Relaxed surfaces of Nb4AlC2 (Cmcm)

Miller indices refer to the conventional cell with roughly a = 3.3 Å, b = 10.7 Å, c = 11.3 Å. A slab's termination, or an adsorbate's site, needn't be the most stable one. Unless it was free, the lattice is the bulk crystal's, which may come from another functional.

A (130) slab (8 Al, 16 C and 32 Nb atoms), relaxed in r2SCAN:
56
Lattice="7.2332 0 0 0 11.298 0 0 0 23.5372" pbc="T T F"
Al 6.878 8.474 7.164
Nb 4.77 6.823 7.802
Nb 2.291 8.474 7.796
Nb 4.77 10.124 7.802
C 2.652 6.303 7.911
C 2.652 10.644 7.911
C 5.572 0.745 8.271
C 5.572 4.904 8.271
Nb 0.463 5.709 8.329
Nb 0.463 11.238 8.329
Al 1.329 2.825 8.533
Nb 3.488 1.202 8.7
Nb 3.488 4.447 8.7
Nb 5.977 2.825 8.789
Al 4.649 8.474 9.819
Nb 0.053 8.474 9.924
Nb 2.57 6.825 10.108
Nb 2.57 10.122 10.108
C 0.437 6.334 10.366
C 0.437 10.614 10.366
Nb 5.493 5.685 10.589
Nb 5.493 11.262 10.589
C 3.336 0.722 10.803
C 3.336 4.927 10.803
Nb 1.215 1.251 11.072
Nb 1.215 4.398 11.072
Nb 3.755 2.825 11.156
Al 6.334 2.825 11.354
Al 2.449 8.474 12.183
Nb 5.027 8.474 12.381
Nb 0.334 6.9 12.465
Nb 0.334 10.047 12.465
C 5.447 6.371 12.735
C 5.447 10.576 12.735
Nb 3.289 0.036 12.948
Nb 3.289 5.613 12.948
C 1.112 0.684 13.171
C 1.112 4.965 13.171
Nb 6.212 1.176 13.429
Nb 6.212 4.473 13.429
Nb 1.496 2.825 13.613
Al 4.133 2.825 13.719
Nb 2.805 8.474 14.748
Nb 5.294 6.851 14.837
Nb 5.294 10.096 14.837
Al 0.221 8.474 15.004
Nb 1.086 0.06 15.208
Nb 1.086 5.589 15.208
C 3.211 6.394 15.266
C 3.211 10.553 15.266
C 6.131 0.654 15.626
C 6.131 4.995 15.626
Nb 4.013 1.174 15.735
Nb 6.491 2.825 15.741
Nb 4.013 4.475 15.735
Al 1.905 2.825 16.373

A (130) slab with O added as an adsorbate (8 Al, 16 C, 32 Nb and 1 O atoms), relaxed in r2SCAN with the first 28 atoms held:
57
Lattice="7.2332 0 0 0 11.298 0 0 0 23.5372" pbc="T T F"
Al 6.878 8.474 5.914
Nb 2.291 8.474 6.546
Nb 4.77 6.823 6.552
Nb 4.77 10.124 6.552
C 2.652 6.303 6.661
C 2.652 10.644 6.661
C 5.572 0.745 7.021
C 5.572 4.904 7.021
Nb 0.463 5.709 7.079
Nb 0.463 11.238 7.079
Al 1.329 2.825 7.283
Nb 3.488 1.202 7.45
Nb 3.488 4.447 7.45
Nb 5.977 2.825 7.539
Al 4.649 8.474 8.569
Nb 0.053 8.474 8.674
Nb 2.57 6.825 8.858
Nb 2.57 10.122 8.858
C 0.437 6.334 9.116
C 0.437 10.614 9.116
Nb 5.493 5.685 9.339
Nb 5.493 11.262 9.339
C 3.336 0.722 9.553
C 3.336 4.927 9.553
Nb 1.215 1.251 9.822
Nb 1.215 4.398 9.822
Nb 3.755 2.825 9.906
Al 6.334 2.825 10.104
Al 2.45 8.474 10.939
Nb 5.024 8.474 11.132
Nb 0.335 6.899 11.219
Nb 0.335 10.048 11.219
C 5.448 6.374 11.491
C 5.448 10.573 11.491
Nb 3.296 0.037 11.69
Nb 3.296 5.612 11.69
C 1.122 0.687 11.92
C 1.122 4.962 11.92
Nb 6.215 1.18 12.172
Nb 6.215 4.469 12.172
Nb 1.516 2.825 12.375
Al 4.145 2.825 12.456
Nb 2.811 8.474 13.509
Nb 5.295 6.857 13.596
Nb 5.295 10.09 13.596
Al 0.228 8.474 13.764
Nb 1.112 0.078 13.956
Nb 1.112 5.571 13.956
C 3.238 6.367 13.991
C 3.238 10.58 13.991
C 6.104 0.65 14.343
C 6.104 4.999 14.343
Nb 4.008 1.245 14.518
Nb 6.519 2.825 14.459
Nb 4.008 4.404 14.518
Al 1.756 2.825 15.21
O 3.488 2.825 15.792

A (130) slab with O added as an adsorbate (8 Al, 16 C, 32 Nb and 1 O atoms), relaxed in r2SCAN with the first 28 atoms held:
57
Lattice="7.2332 0 0 0 11.298 0 0 0 23.5372" pbc="T T F"
Al 6.878 8.474 5.914
Nb 2.291 8.474 6.546
Nb 4.77 6.823 6.552
Nb 4.77 10.124 6.552
C 2.652 6.303 6.661
C 2.652 10.644 6.661
C 5.572 0.745 7.021
C 5.572 4.904 7.021
Nb 0.463 5.709 7.079
Nb 0.463 11.238 7.079
Al 1.329 2.825 7.283
Nb 3.488 1.202 7.45
Nb 3.488 4.447 7.45
Nb 5.977 2.825 7.539
Al 4.649 8.474 8.569
Nb 0.053 8.474 8.674
Nb 2.57 6.825 8.858
Nb 2.57 10.122 8.858
C 0.437 6.334 9.116
C 0.437 10.614 9.116
Nb 5.493 5.685 9.339
Nb 5.493 11.262 9.339
C 3.336 0.722 9.553
C 3.336 4.927 9.553
Nb 1.215 1.251 9.822
Nb 1.215 4.398 9.822
Nb 3.755 2.825 9.906
Al 6.334 2.825 10.104
Al 2.448 8.473 10.962
Nb 5.028 8.473 11.147
Nb 0.325 6.893 11.215
Nb 0.325 10.054 11.215
C 5.439 6.356 11.496
C 5.439 10.591 11.496
Nb 3.281 0.047 11.702
Nb 3.281 5.602 11.702
C 1.095 0.687 11.918
C 1.095 4.962 11.918
Nb 6.196 1.205 12.177
Nb 6.196 4.444 12.177
Nb 1.491 2.824 12.335
Al 4.102 2.824 12.447
Nb 2.787 8.473 13.547
Nb 5.269 6.836 13.596
Nb 5.269 10.111 13.596
Al 0.199 8.473 13.714
Nb 1.122 0.145 13.969
Nb 1.122 5.504 13.969
C 3.201 6.381 14.031
C 3.201 10.565 14.03
C 6.155 0.634 14.302
C 6.155 5.015 14.302
Nb 4.004 1.252 14.533
Nb 4.004 4.396 14.533
Nb 6.394 2.824 14.651
Al 1.749 2.825 15.057
O 4.746 2.824 15.769
